Relaxed structures: V(110) on Hf-ended SrHfO3(101) (orthorhombic perovskite structure)

The metal film is strained to fit the substrate, and the learned potential PET-MAD placed it. DFT then relaxed the substrate's upper half and the film's two nearest planes, with the rest of the film rigid.

The substrate's slab alone (24 Hf, 72 O and 24 Sr atoms), relaxed in r2SCAN+rVV10:
120
Lattice="0 -8.1393 0 16.3127 0 0 0 0 29.9436" pbc="T T F"
O 6.045 -7.808 5.519
O 14.201 -7.808 5.519
O 6.045 -4.402 5.519
O 14.201 -4.402 5.519
O 2.281 -3.724 5.5
O 10.437 -3.724 5.5
O 2.281 -0.348 5.5
O 10.438 -0.348 5.5
Sr 0.369 -2.035 5.574
Sr 4.061 -2.036 5.59
Sr 8.526 -2.035 5.574
Sr 12.217 -2.036 5.59
Sr 4.154 -6.105 5.717
Sr 7.92 -6.105 5.688
Sr 12.31 -6.105 5.717
Sr 16.077 -6.105 5.688
O 1.788 -6.105 7.154
O 9.945 -6.105 7.154
O 0.062 -3.698 7.348
O 8.219 -3.698 7.348
O 0.062 -0.373 7.348
O 8.219 -0.373 7.348
O 5.749 -2.035 7.35
O 13.905 -2.035 7.35
Hf 2.1 -8.119 7.498
Hf 10.256 -8.119 7.498
Hf 2.1 -4.091 7.498
Hf 6.171 -4.058 7.513
Hf 10.256 -4.091 7.498
Hf 14.327 -4.058 7.513
Hf 6.171 -0.013 7.513
Hf 14.327 -0.013 7.513
O 4.136 -7.763 7.739
O 12.293 -7.763 7.739
O 4.136 -4.447 7.738
O 12.293 -4.447 7.738
O 6.572 -6.105 7.79
O 14.728 -6.105 7.79
O 2.399 -2.035 7.832
O 10.555 -2.035 7.832
Sr 0.141 -2.035 9.475
Sr 4.247 -2.035 9.549
Sr 8.297 -2.035 9.475
Sr 12.403 -2.035 9.549
O 1.866 -7.838 9.585
O 10.022 -7.838 9.585
O 1.866 -4.372 9.585
O 10.022 -4.372 9.585
O 6.409 -3.755 9.592
O 14.565 -3.755 9.592
O 6.409 -0.316 9.592
O 14.565 -0.316 9.592
Sr 4.013 -6.105 9.701
Sr 8.139 -6.105 9.743
Sr 12.169 -6.105 9.701
Sr 16.295 -6.105 9.743
O 5.946 -6.105 11.274
O 14.106 -6.105 11.27
O 4.131 -3.78 11.385
O 12.288 -3.784 11.396
O 1.767 -2.035 11.378
O 9.922 -2.035 11.369
O 4.131 -0.291 11.385
O 12.288 -0.287 11.395
Hf 2.083 -4.066 11.61
Hf 6.181 -4.066 11.604
Hf 10.239 -4.064 11.614
Hf 14.338 -4.065 11.607
Hf 2.083 -0.005 11.61
Hf 6.181 -0.005 11.603
Hf 10.239 -0.006 11.613
Hf 14.338 -0.006 11.607
O 0.055 -7.831 11.867
O 8.208 -7.829 11.868
O 2.432 -6.105 11.887
O 10.587 -6.105 11.896
O 0.055 -4.379 11.867
O 8.208 -4.382 11.869
O 6.392 -2.035 11.998
O 14.546 -2.035 12.011
Sr 4.25 -2.035 13.639
O 5.896 -7.853 13.659
O 14.084 -7.83 13.662
O 5.896 -4.357 13.659
O 14.085 -4.38 13.662
O 2.321 -3.748 13.674
O 10.45 -3.732 13.675
Sr 8.253 -2.035 13.75
Sr 12.402 -2.035 13.678
O 2.32 -0.323 13.673
O 10.451 -0.339 13.674
Sr 0.01 -6.105 13.846
Sr 0.107 -2.036 13.761
Sr 4.049 -6.104 13.871
Sr 8.165 -6.106 13.856
Sr 12.208 -6.104 13.881
O 2.017 -6.105 15.436
O 0.05 -4.019 15.401
O 8.2 -4.011 15.397
O 6.123 -2.035 15.396
O 14.297 -2.035 15.411
O 0.049 -0.051 15.398
O 8.199 -0.06 15.392
O 10.173 -6.104 15.459
Hf 6.135 -8.108 15.587
Hf 14.301 -8.104 15.589
Hf 6.133 -4.101 15.588
Hf 14.301 -4.105 15.591
Hf 2.113 -4.013 15.609
Hf 10.255 -4.007 15.612
Hf 2.112 -0.058 15.609
Hf 10.258 -0.065 15.611
O 12.279 -8.075 15.777
O 4.123 -8.047 15.838
O 4.126 -4.163 15.839
O 12.279 -4.134 15.779
O 6.322 -6.106 15.871
O 14.454 -6.105 15.917
O 2.06 -2.034 16.006
O 10.21 -2.032 16.048

The substrate's slab alone (24 Hf, 72 O and 24 Sr atoms), relaxed in r2SCAN+rVV10:
120
Lattice="0 -8.1393 0 16.3127 0 0 0 0 29.9436" pbc="T T F"
O 6.045 -7.808 5.519
O 14.201 -7.808 5.519
O 6.045 -4.402 5.519
O 14.201 -4.402 5.519
O 2.281 -3.724 5.5
O 10.437 -3.724 5.5
O 2.281 -0.348 5.5
O 10.438 -0.348 5.5
Sr 0.369 -2.035 5.574
Sr 4.061 -2.036 5.59
Sr 8.526 -2.035 5.574
Sr 12.217 -2.036 5.59
Sr 4.154 -6.105 5.717
Sr 7.92 -6.105 5.688
Sr 12.31 -6.105 5.717
Sr 16.077 -6.105 5.688
O 1.788 -6.105 7.154
O 9.945 -6.105 7.154
O 0.062 -3.698 7.348
O 8.219 -3.698 7.348
O 0.062 -0.373 7.348
O 8.219 -0.373 7.348
O 5.749 -2.035 7.35
O 13.905 -2.035 7.35
Hf 2.1 -8.119 7.498
Hf 10.256 -8.119 7.498
Hf 2.1 -4.091 7.498
Hf 6.171 -4.058 7.513
Hf 10.256 -4.091 7.498
Hf 14.327 -4.058 7.513
Hf 6.171 -0.013 7.513
Hf 14.327 -0.013 7.513
O 4.136 -7.763 7.739
O 12.293 -7.763 7.739
O 4.136 -4.447 7.738
O 12.293 -4.447 7.738
O 6.572 -6.105 7.79
O 14.728 -6.105 7.79
O 2.399 -2.035 7.832
O 10.555 -2.035 7.832
Sr 0.141 -2.035 9.475
Sr 4.247 -2.035 9.549
Sr 8.297 -2.035 9.475
Sr 12.403 -2.035 9.549
O 1.866 -7.838 9.585
O 10.022 -7.838 9.585
O 1.866 -4.372 9.585
O 10.022 -4.372 9.585
O 6.409 -3.755 9.592
O 14.565 -3.755 9.592
O 6.409 -0.316 9.592
O 14.565 -0.316 9.592
Sr 4.013 -6.105 9.701
Sr 8.139 -6.105 9.743
Sr 12.169 -6.105 9.701
Sr 16.295 -6.105 9.743
O 5.948 -6.104 11.268
O 14.104 -6.104 11.268
O 4.13 -3.784 11.392
O 12.287 -3.784 11.392
O 1.767 -2.034 11.365
O 9.923 -2.034 11.365
O 4.131 -0.284 11.391
O 12.287 -0.284 11.391
Hf 2.082 -4.062 11.611
Hf 6.18 -4.064 11.605
Hf 10.239 -4.062 11.611
Hf 14.337 -4.064 11.605
Hf 2.082 -0.006 11.611
Hf 6.18 -0.004 11.605
Hf 10.239 -0.006 11.611
Hf 14.337 -0.004 11.605
O 0.053 -7.83 11.862
O 8.209 -7.83 11.862
O 2.426 -6.104 11.901
O 10.583 -6.104 11.901
O 0.053 -4.377 11.862
O 8.209 -4.377 11.862
O 6.386 -2.034 12.01
O 14.542 -2.034 12.01
O 5.926 -7.823 13.66
O 14.083 -7.823 13.66
O 5.925 -4.379 13.66
O 14.081 -4.379 13.66
O 2.293 -3.724 13.673
O 10.45 -3.724 13.673
Sr 4.247 -2.034 13.676
Sr 12.404 -2.034 13.676
O 2.293 -0.345 13.673
O 10.449 -0.345 13.673
Sr 0.014 -6.103 13.838
Sr 8.171 -6.103 13.838
Sr 0.102 -2.034 13.752
Sr 8.259 -2.034 13.752
Sr 4.054 -6.103 13.876
Sr 12.21 -6.103 13.876
O 2.03 -6.103 15.45
O 10.187 -6.103 15.45
O 0.045 -4.026 15.396
O 8.202 -4.026 15.396
O 6.149 -2.033 15.4
O 14.306 -2.033 15.4
O 0.045 -0.04 15.395
O 8.202 -0.04 15.395
Hf 6.145 -8.102 15.587
Hf 14.302 -8.102 15.587
Hf 6.145 -4.102 15.588
Hf 14.302 -4.102 15.588
Hf 2.103 -4.004 15.608
Hf 10.259 -4.004 15.608
Hf 2.103 -0.063 15.608
Hf 10.259 -0.063 15.608
O 4.123 -8.089 15.781
O 12.279 -8.089 15.781
O 4.123 -4.116 15.782
O 12.279 -4.116 15.782
O 6.286 -6.102 15.916
O 14.442 -6.102 15.916
O 2.033 -2.033 16.039
O 10.19 -2.033 16.039

The strained film alone (84 V atoms), relaxed in r2SCAN+rVV10:
84
Lattice="0 -8.1393 0 16.3127 0 0 0 0 29.9436" pbc="T T F"
V 9.997 -7.992 18.378
V 3.006 -7.604 18.378
V 12.327 -7.217 18.378
V 5.336 -6.829 18.378
V 14.658 -6.442 18.378
V 7.667 -6.054 18.378
V 0.676 -5.667 18.378
V 9.997 -5.279 18.378
V 3.006 -4.891 18.378
V 12.327 -4.504 18.378
V 5.336 -4.116 18.378
V 14.658 -3.729 18.378
V 7.667 -3.341 18.378
V 0.676 -2.954 18.378
V 9.997 -2.566 18.378
V 3.006 -2.178 18.378
V 12.327 -1.791 18.378
V 5.336 -1.403 18.378
V 14.658 -1.016 18.378
V 7.667 -0.628 18.378
V 0.676 -0.24 18.378
V 6.502 -7.8 20.366
V 15.823 -7.413 20.366
V 8.832 -7.025 20.366
V 1.841 -6.637 20.366
V 11.162 -6.25 20.366
V 4.171 -5.862 20.366
V 13.493 -5.475 20.366
V 6.502 -5.087 20.366
V 15.823 -4.7 20.366
V 8.832 -4.312 20.366
V 1.841 -3.924 20.366
V 11.162 -3.537 20.366
V 4.171 -3.149 20.366
V 13.493 -2.762 20.366
V 6.502 -2.374 20.366
V 15.823 -1.986 20.366
V 8.832 -1.599 20.366
V 1.841 -1.211 20.366
V 11.162 -0.824 20.366
V 4.171 -0.436 20.366
V 13.493 -0.049 20.366
V 9.998 -7.995 22.464
V 3.007 -7.607 22.464
V 12.328 -7.219 22.464
V 5.337 -6.832 22.464
V 14.659 -6.444 22.464
V 7.668 -6.057 22.464
V 0.676 -5.669 22.464
V 9.998 -5.281 22.464
V 3.007 -4.894 22.464
V 12.328 -4.506 22.464
V 5.337 -4.119 22.464
V 14.659 -3.731 22.464
V 7.668 -3.344 22.464
V 0.676 -2.956 22.464
V 9.998 -2.568 22.464
V 3.007 -2.181 22.464
V 12.328 -1.793 22.464
V 5.337 -1.406 22.464
V 14.659 -1.018 22.464
V 7.668 -0.63 22.464
V 0.676 -0.243 22.464
V 6.502 -7.801 24.568
V 15.824 -7.413 24.568
V 8.833 -7.026 24.568
V 1.842 -6.638 24.568
V 11.163 -6.25 24.568
V 4.172 -5.863 24.568
V 13.493 -5.475 24.568
V 6.502 -5.088 24.568
V 15.824 -4.7 24.568
V 8.833 -4.313 24.568
V 1.842 -3.925 24.568
V 11.163 -3.537 24.568
V 4.172 -3.15 24.568
V 13.493 -2.762 24.568
V 6.502 -2.375 24.568
V 15.824 -1.987 24.568
V 8.833 -1.599 24.568
V 1.842 -1.212 24.568
V 11.163 -0.824 24.568
V 4.172 -0.437 24.568
V 13.493 -0.049 24.568
